Relaxed structures: Im-3m K(110) on Fm-3m HfB12(110)

6 cells of K(110) on 3 of HfB12(110), with [1-11] along [1-1-2]; the film is strained by −1.8% and −1.8% in the plane and +0.7% along its normal. The learned potential PET-MAD placed the film on the substrate, for up to three pairs of terminations. DFT then relaxed up to 6 Å on each side of the interface, with the rest of the substrate held and the rest of the film rigid, and the same atoms of each slab alone.

The interface (B144Hf12K24), relaxed in r2SCAN+rVV10:
180
Lattice="5.2068 7.3636 0 -10.4137 7.3636 0 0 0 35.84" pbc="T T F"
B -3.465 3.676 6.741
B -1.723 3.676 6.741
B 1.742 3.676 6.741
B -6.93 11.04 6.741
B -3.465 11.04 6.741
B -1.723 11.04 6.741
Hf -10.405 7.362 6.773
Hf -5.198 7.362 6.773
Hf 0.009 7.362 6.773
B -0.825 2.289 7.013
B 0.835 2.297 7.016
B -6.033 5.064 7.028
B -4.369 5.055 7.035
B -0.826 5.064 7.028
B 0.838 5.055 7.035
B -6.032 9.653 7.013
B -4.372 9.661 7.016
B -0.825 9.653 7.013
B 0.835 9.661 7.016
B -6.033 12.428 7.028
B -4.369 12.419 7.035
B -7.818 7.365 7.121
B -2.611 7.365 7.121
B 2.596 7.365 7.121
B -0.007 3.675 7.889
B -5.214 11.039 7.889
B -0.007 11.039 7.889
B -8.696 6.181 7.987
B -6.914 6.196 7.98
B -3.489 6.181 7.987
B -1.707 6.196 7.98
B 1.718 6.181 7.987
B 3.5 6.196 7.98
B -8.696 8.546 7.983
B -6.915 8.532 7.977
B -3.489 8.546 7.983
B -1.708 8.532 7.977
B 1.718 8.546 7.983
B 3.499 8.532 7.977
B -9.569 7.366 9.013
B -6.044 7.365 9.014
B -4.362 7.366 9.013
B -0.837 7.365 9.014
B 0.845 7.366 9.013
B 4.37 7.365 9.014
Hf -2.601 3.687 9.135
Hf 2.606 3.687 9.135
Hf -2.601 11.051 9.135
B -5.207 3.682 9.638
B 0 3.682 9.638
B -5.207 11.045 9.638
B -1.732 1.29 9.769
B -6.938 6.078 9.771
B -3.471 6.077 9.774
B -1.731 6.078 9.771
B 1.735 6.077 9.774
B 3.475 6.078 9.771
B -8.679 8.653 9.773
B -6.938 8.654 9.769
B -3.473 8.653 9.773
B -1.732 8.654 9.769
B 1.734 8.653 9.773
B -3.471 13.441 9.774
B -0.88 2.459 10.594
B 0.882 2.461 10.593
B -6.088 4.905 10.592
B -4.325 4.905 10.593
B -0.881 4.905 10.592
B 0.882 4.905 10.593
B -7.808 7.366 10.647
B -2.601 7.366 10.647
B 2.606 7.366 10.647
B -6.087 9.823 10.594
B -4.325 9.825 10.593
B -0.88 9.823 10.594
B 0.882 9.825 10.593
B -6.088 12.268 10.592
B -4.325 12.268 10.593
Hf -5.198 7.359 11.32
Hf -0.084 7.456 11.297
Hf -5.094 14.628 11.359
B -3.516 3.682 11.639
B -1.822 3.683 11.563
B -6.99 10.999 11.591
B -3.473 11.017 11.601
B -1.763 11.059 11.607
B 1.684 3.722 11.691
B 0.753 5.225 12.241
B -6.081 9.633 12.347
B 0.827 9.642 12.333
B 0.815 2.377 12.405
B -6.077 5.042 12.357
B -4.342 5.08 12.357
B -7.895 7.325 12.371
B -2.521 7.36 12.374
B -4.335 9.651 12.357
B -0.91 9.74 12.385
B -6.15 12.29 12.392
B -4.378 12.325 12.353
B -0.948 4.851 12.498
B 2.925 7.435 12.479
B -0.927 2.686 12.683
B -5.147 3.698 13.06
B 1.57 6.496 13.086
B -5.206 10.969 13.093
B 1.641 8.394 13.212
B 0.36 3.874 13.252
B -6.858 6.244 13.254
B -1.723 6.154 13.319
B -3.571 6.316 13.276
B -6.887 8.43 13.265
B -3.571 8.428 13.257
B -8.716 8.58 13.26
B -1.715 8.584 13.31
B -3.45 13.392 13.251
B 3.261 5.954 13.365
B -1.852 1.43 13.612
B 4.284 7.259 13.902
Hf -2.815 3.881 14.043
Hf -7.603 10.87 14
B -9.615 7.251 14.054
Hf -2.602 11.024 14.149
B -0.882 7.404 14.473
B 0.87 7.369 14.5
B -6.131 7.338 14.555
B -4.349 7.407 14.559
B -5.16 3.677 14.657
B -5.268 11.057 14.689
B 1.756 5.818 14.77
B 0.766 4.276 14.924
B 1.955 8.768 14.999
B -6.951 5.881 15.113
B -1.734 6.019 15.145
B -8.907 8.479 15.089
B -1.722 8.806 15.14
B -3.53 13.352 15.07
B -3.496 5.984 15.152
B 3.499 6.157 15.159
B -7.046 8.767 15.179
B -3.483 8.85 15.151
B 3.657 8.102 15.32
B 1.012 2.667 15.549
B -2.67 7.42 15.636
B -0.891 4.762 15.695
B -7.641 7.29 15.724
B 0.974 10.09 15.685
B -6.075 4.553 15.769
B -4.365 4.654 15.769
B 2.212 7.185 15.756
B -6.127 10.126 15.8
B -0.76 10.082 15.782
B -4.384 10.155 15.794
B -4.365 12.012 15.752
B -6.057 12.106 15.753
B -0.198 1.679 15.856
B -0.373 3.345 16.001
K -5.199 7.367 17.42
K -0.185 7.564 17.451
K 2.13 4.382 17.685
K -5.077 14.238 17.704
K -2.586 3.541 17.983
K -2.589 10.92 18.042
K -6.942 8.519 21.552
K -2.555 7.416 21.734
K 1.842 6.485 21.762
K -0.644 2.664 21.867
K -5.185 3.771 21.873
K -4.426 12.241 21.959
K -1.636 5.016 25.492
K -5.975 6.243 25.492
K -10.314 7.47 25.492
K 0.968 8.698 25.492
K -3.371 9.925 25.492
K -7.71 11.152 25.492
K -0.767 2.56 29.262
K -5.106 3.787 29.262
K 1.837 6.242 29.262
K -2.502 7.469 29.262
K -6.841 8.696 29.262
K -4.238 12.378 29.262

The strained slab of Im-3m K(110) alone (K24), relaxed in r2SCAN+rVV10:
24
Lattice="5.2068 7.3636 0 -10.4137 7.3636 0 0 0 25.6" pbc="T T F"
K 2.515 3.59 7.168
K -1.799 4.839 7.166
K -6.159 5.994 7.182
K 5.119 7.261 7.172
K 0.796 8.515 7.171
K -3.566 9.703 7.175
K -0.641 2.486 10.928
K -4.989 3.701 10.944
K 1.95 6.163 10.938
K -2.387 7.387 10.943
K -6.718 8.615 10.935
K -4.108 12.299 10.937
K -1.549 4.929 14.664
K -5.888 6.157 14.664
K -10.227 7.384 14.664
K 1.055 8.611 14.664
K -3.284 9.838 14.664
K -7.623 11.066 14.664
K -0.68 2.474 18.434
K -5.019 3.701 18.434
K 1.924 6.155 18.434
K -2.415 7.383 18.434
K -6.754 8.61 18.434
K -4.151 12.292 18.434

The interface (B144Hf12K24), relaxed in r2SCAN+rVV10:
180
Lattice="5.2068 7.3636 0 -10.4137 7.3636 0 0 0 35.84" pbc="T T F"
B 0.958 2.848 6.628
B -4.241 4.519 6.623
B 0.966 4.519 6.623
B -8.244 7.362 6.628
B -3.037 7.362 6.628
B 2.17 7.362 6.628
B -4.249 10.212 6.628
B 0.958 10.212 6.628
B -4.241 11.883 6.623
B -0.619 2.184 6.671
B -5.807 5.2 6.662
B -0.6 5.2 6.662
B -5.826 9.548 6.671
B -0.619 9.548 6.671
B -5.807 12.563 6.662
B -6.855 6.418 7.021
B -1.648 6.419 7.021
B 3.558 6.419 7.021
B -6.857 8.316 7.032
B -1.65 8.316 7.032
B 3.557 8.316 7.032
B -3.411 5.884 7.303
B 1.796 5.884 7.303
B -8.628 8.838 7.294
B -3.421 8.838 7.294
B 1.786 8.838 7.294
B -3.411 13.248 7.303
B -0.379 3.688 7.365
B -5.586 11.052 7.365
B -0.379 11.052 7.365
B -9.445 7.361 7.988
B -4.239 7.361 7.988
B 0.968 7.361 7.988
B -5.936 7.361 8.165
B -0.729 7.361 8.165
B 4.478 7.361 8.165
Hf -2.585 3.681 8.429
Hf -7.792 11.045 8.429
Hf -2.585 11.045 8.429
B -1.703 1.242 8.992
B -6.913 6.12 8.989
B -1.706 6.12 8.989
B 3.5 6.12 8.989
B -6.91 8.605 8.992
B -1.703 8.605 8.992
B -0.099 3.683 9.062
B -3.459 6.088 9.059
B 1.748 6.088 9.059
B -8.668 8.637 9.057
B -3.461 8.637 9.057
B 1.746 8.637 9.057
B -5.306 11.047 9.062
B -0.099 11.047 9.062
B -3.459 13.452 9.059
B -0.888 2.39 9.916
B 0.878 2.441 9.896
B -4.33 4.924 9.898
B 0.876 4.924 9.898
B -6.099 4.973 9.914
B -0.892 4.973 9.914
B -7.811 7.363 9.91
B -2.604 7.363 9.91
B 2.603 7.363 9.91
B -6.095 9.754 9.916
B -4.329 9.805 9.896
B -0.888 9.754 9.916
B 0.878 9.805 9.896
B -6.099 12.336 9.914
B -4.33 12.288 9.898
Hf 0 0 10.787
B -3.439 3.682 10.787
B -1.768 3.682 10.787
B 1.768 3.682 10.787
Hf -5.207 7.364 10.787
Hf 0 7.364 10.787
B -6.975 11.045 10.787
B -3.439 11.045 10.787
B -1.768 11.045 10.787
B -7.785 7.346 11.586
B -2.579 7.365 11.574
B 2.623 7.364 11.597
B -0.915 2.449 11.716
B 0.855 2.452 11.683
B -6.117 4.903 11.716
B -4.348 4.909 11.682
B -0.898 4.917 11.695
B 0.868 4.892 11.694
B -6.108 9.819 11.709
B -4.341 9.82 11.686
B -0.892 9.819 11.703
B 0.877 9.836 11.7
B -6.111 12.268 11.718
B -4.338 12.26 11.696
B -3.48 6.111 12.452
B -1.735 6.096 12.512
B 1.732 6.089 12.479
B -8.685 8.617 12.459
B -6.943 8.626 12.516
B -3.474 8.627 12.463
B -1.729 8.628 12.508
B 1.734 8.643 12.494
B -3.472 13.447 12.493
B -1.747 1.279 12.563
B -6.947 6.074 12.553
B 3.463 6.08 12.553
B -0.035 3.674 12.659
B -5.215 11.045 12.668
B -0.017 11.048 12.667
Hf 2.54 3.62 13.115
Hf -2.638 3.784 13.147
Hf -2.648 10.966 13.152
B -9.531 7.359 13.3
B -5.999 7.358 13.269
B -4.322 7.37 13.296
B -0.807 7.358 13.28
B 0.872 7.365 13.286
B 4.413 7.363 13.283
B -3.416 6.152 14.249
B -8.619 8.57 14.246
B -8.613 6.176 14.291
B -1.675 6.236 14.327
B 1.774 6.153 14.254
B -6.858 8.453 14.332
B -1.68 8.483 14.327
B -3.422 8.586 14.26
B 1.778 8.558 14.286
B -0.113 3.661 14.409
B -6.857 6.308 14.382
B 3.546 6.334 14.385
B 3.544 8.372 14.414
B -5.244 11.076 14.427
B -0.065 11.051 14.422
B 0.934 2.35 15.168
B -4.271 5.01 15.173
B 0.887 5.028 15.19
B -2.638 7.36 15.248
B -5.965 9.654 15.216
B -4.283 9.726 15.211
B -0.786 9.658 15.224
B 0.874 9.677 15.231
B -0.736 2.245 15.297
B -5.936 5.107 15.278
B -0.783 5.06 15.259
B 2.497 7.323 15.313
B -7.846 7.406 15.285
B -4.306 12.436 15.263
B -5.972 12.49 15.258
B -6.861 11.066 15.406
B -3.366 3.635 15.532
B -1.667 3.633 15.518
B 1.88 3.722 15.47
Hf 0.076 7.345 15.532
Hf -5.077 7.393 15.537
B -1.658 11.086 15.491
Hf -10.26 7.38 15.575
B -3.358 11.096 15.562
K -2.855 5.454 17.78
K -7.579 5.793 17.802
K 2.509 8.933 17.808
K -2.256 9.257 17.788
K 0.542 3.768 17.913
K -5.639 10.984 17.922
K -0.604 6.891 21.627
K -5.11 7.821 21.556
K 0.934 1.477 21.661
K 3.459 5.366 21.787
K -3.243 3.217 21.953
K -2.537 11.481 22.003
K 0.103 4.203 25.503
K -4.236 5.43 25.503
K -8.575 6.658 25.503
K 2.707 7.885 25.503
K -1.632 9.112 25.503
K -5.971 10.339 25.503
K 0.972 1.747 29.272
K -3.367 2.974 29.272
K 3.576 5.429 29.272
K -0.763 6.656 29.272
K -5.102 7.884 29.272
K -2.499 11.565 29.272

The interface (B144Hf12K24), relaxed in r2SCAN+rVV10:
180
Lattice="5.2068 7.3636 0 -10.4137 7.3636 0 0 0 38.4" pbc="T T F"
B -1.158 2.258 7.524
B -6.366 5.118 7.529
B -1.159 5.118 7.529
B -6.364 9.621 7.524
B -1.158 9.621 7.524
B -6.366 12.481 7.529
B -0.507 3.687 7.779
B -5.714 11.051 7.779
B -0.507 11.051 7.779
B -7.129 6.425 8.092
B -1.922 6.425 8.092
B 3.285 6.425 8.092
B -7.119 8.308 8.089
B -1.912 8.308 8.089
B 3.295 8.308 8.089
B -5.829 7.364 8.89
B -0.622 7.364 8.89
B 4.584 7.364 8.89
B -9.322 7.365 9.013
B -4.115 7.365 9.013
B 1.092 7.365 9.013
Hf -2.423 3.685 9.224
Hf -7.63 11.049 9.224
Hf -2.423 11.049 9.224
B -0.037 3.684 9.496
B -8.443 6.011 9.46
B -3.236 6.011 9.46
B 1.971 6.011 9.46
B -8.444 8.72 9.457
B -3.237 8.72 9.457
B 1.97 8.72 9.457
B -5.244 11.047 9.496
B -0.037 11.047 9.496
B -1.582 1.178 9.811
B -6.79 6.188 9.811
B -1.583 6.188 9.811
B 3.624 6.188 9.811
B -6.789 8.541 9.811
B -1.582 8.542 9.811
B 1.024 2.576 10.374
B -4.182 4.787 10.373
B 1.025 4.787 10.373
B -4.183 9.94 10.374
B 1.024 9.94 10.374
B -4.182 12.151 10.373
B -7.99 7.365 10.539
B -2.783 7.365 10.539
B 2.424 7.365 10.539
B -0.75 2.408 10.586
B -5.958 4.958 10.583
B -0.751 4.958 10.583
B -5.957 9.771 10.586
B -0.75 9.771 10.586
B -5.958 12.322 10.583
B -3.356 3.682 11.482
B -1.674 3.684 11.48
B 1.85 3.682 11.482
B -6.881 11.048 11.48
B -3.356 11.045 11.482
B -1.674 11.048 11.48
Hf -5.314 7.366 11.61
Hf -0.107 7.366 11.61
Hf 5.1 7.366 11.61
B 0.896 2.409 12.23
B -4.309 4.954 12.229
B 0.898 4.954 12.229
B -7.873 7.364 12.231
B -2.666 7.364 12.231
B 2.541 7.364 12.231
B -4.311 9.773 12.23
B 0.896 9.773 12.23
B -4.309 12.318 12.229
B -0.843 2.417 12.33
B -6.05 4.946 12.329
B -0.843 4.946 12.329
B -6.05 9.781 12.33
B -0.843 9.781 12.33
B -6.05 12.309 12.329
B -1.742 1.238 13.088
B -5.121 3.681 13.142
B -3.518 6.119 13.112
B -1.739 6.125 13.093
B 1.702 6.121 13.129
B 3.477 6.141 13.14
B -8.726 8.597 13.13
B -6.939 8.59 13.13
B -3.509 8.605 13.129
B -1.741 8.601 13.138
B 1.686 8.603 13.11
B 0.056 3.678 13.168
B -6.947 6.116 13.179
B -5.146 11.062 13.198
B -3.503 13.457 13.219
Hf -2.522 3.704 13.819
Hf -2.603 10.973 13.817
Hf 2.628 3.745 13.886
B -0.878 7.348 14.027
B -4.39 7.359 14.033
B 0.797 7.35 13.998
B -9.59 7.38 14.107
B -6.071 7.352 14.096
B 4.328 7.405 14.067
B -5.065 3.664 14.774
B 0.072 3.7 14.82
B -1.792 1.386 14.861
B -1.771 6.019 14.871
B -3.53 6.08 14.909
B 3.46 6.098 14.934
B -3.471 8.603 14.918
B 1.657 8.588 14.899
B -8.678 8.687 14.945
B -6.901 8.692 14.932
B -5.101 11.104 14.871
B 1.693 6.156 14.951
B -1.707 8.637 14.97
B -6.969 6.048 15.077
B -3.553 13.507 15.121
B -0.993 2.661 15.729
B -6.181 4.622 15.736
B 0.882 4.903 15.743
B -0.918 9.985 15.702
B 0.875 2.525 15.813
B -0.933 4.807 15.771
B -4.406 4.904 15.807
B -2.573 7.344 15.85
B 2.663 7.409 15.831
B 0.817 9.757 15.767
B -6.04 9.912 15.815
B -4.235 9.853 15.755
B -6.179 12.18 15.78
B -7.778 7.441 15.961
B -4.443 12.328 16.107
Hf -0.113 7.281 16.285
Hf -0.15 0.121 16.354
Hf -5.096 7.474 16.352
B -7.081 11.176 16.981
B -3.662 3.689 17.118
B -1.738 3.687 17.13
B 1.569 3.794 17.083
B -3.328 10.843 17.111
B -1.513 10.89 17.121
B 2.895 8.407 17.268
B -8.064 8.569 17.331
B -5.38 4.625 17.386
B 0.419 5.045 17.387
B -2.547 6.412 17.382
B -4.863 9.676 17.365
B -0.089 9.893 17.352
B -5.747 12.563 17.425
B -0.896 2.169 17.521
B -1.204 5.329 17.547
B 1.45 9.328 17.471
B -6.574 9.548 17.456
B 0.853 2.194 17.579
B -3.983 5.419 17.55
B -4.558 11.557 17.795
K -7.558 5.912 18.861
K -2.779 8.967 19.367
K 0.722 7.1 19.721
K -7.588 10.844 19.806
K -2.64 3.931 19.897
K 4.857 7.601 19.863
K -0.608 10.325 23.513
K -4.957 11.498 23.531
K -3.218 6.696 23.593
K -7.591 7.772 23.591
K 0.898 5.049 23.738
K -1.729 1.375 23.828
K 1.888 2.801 27.359
K -2.451 4.028 27.359
K -6.79 5.255 27.359
K 4.492 6.483 27.359
K 0.153 7.71 27.359
K -4.186 8.937 27.359
K -1.582 1.572 31.128
K 1.022 5.254 31.128
K -3.317 6.481 31.128
K -7.656 7.709 31.128
K -0.714 10.163 31.128
K -5.053 11.39 31.128
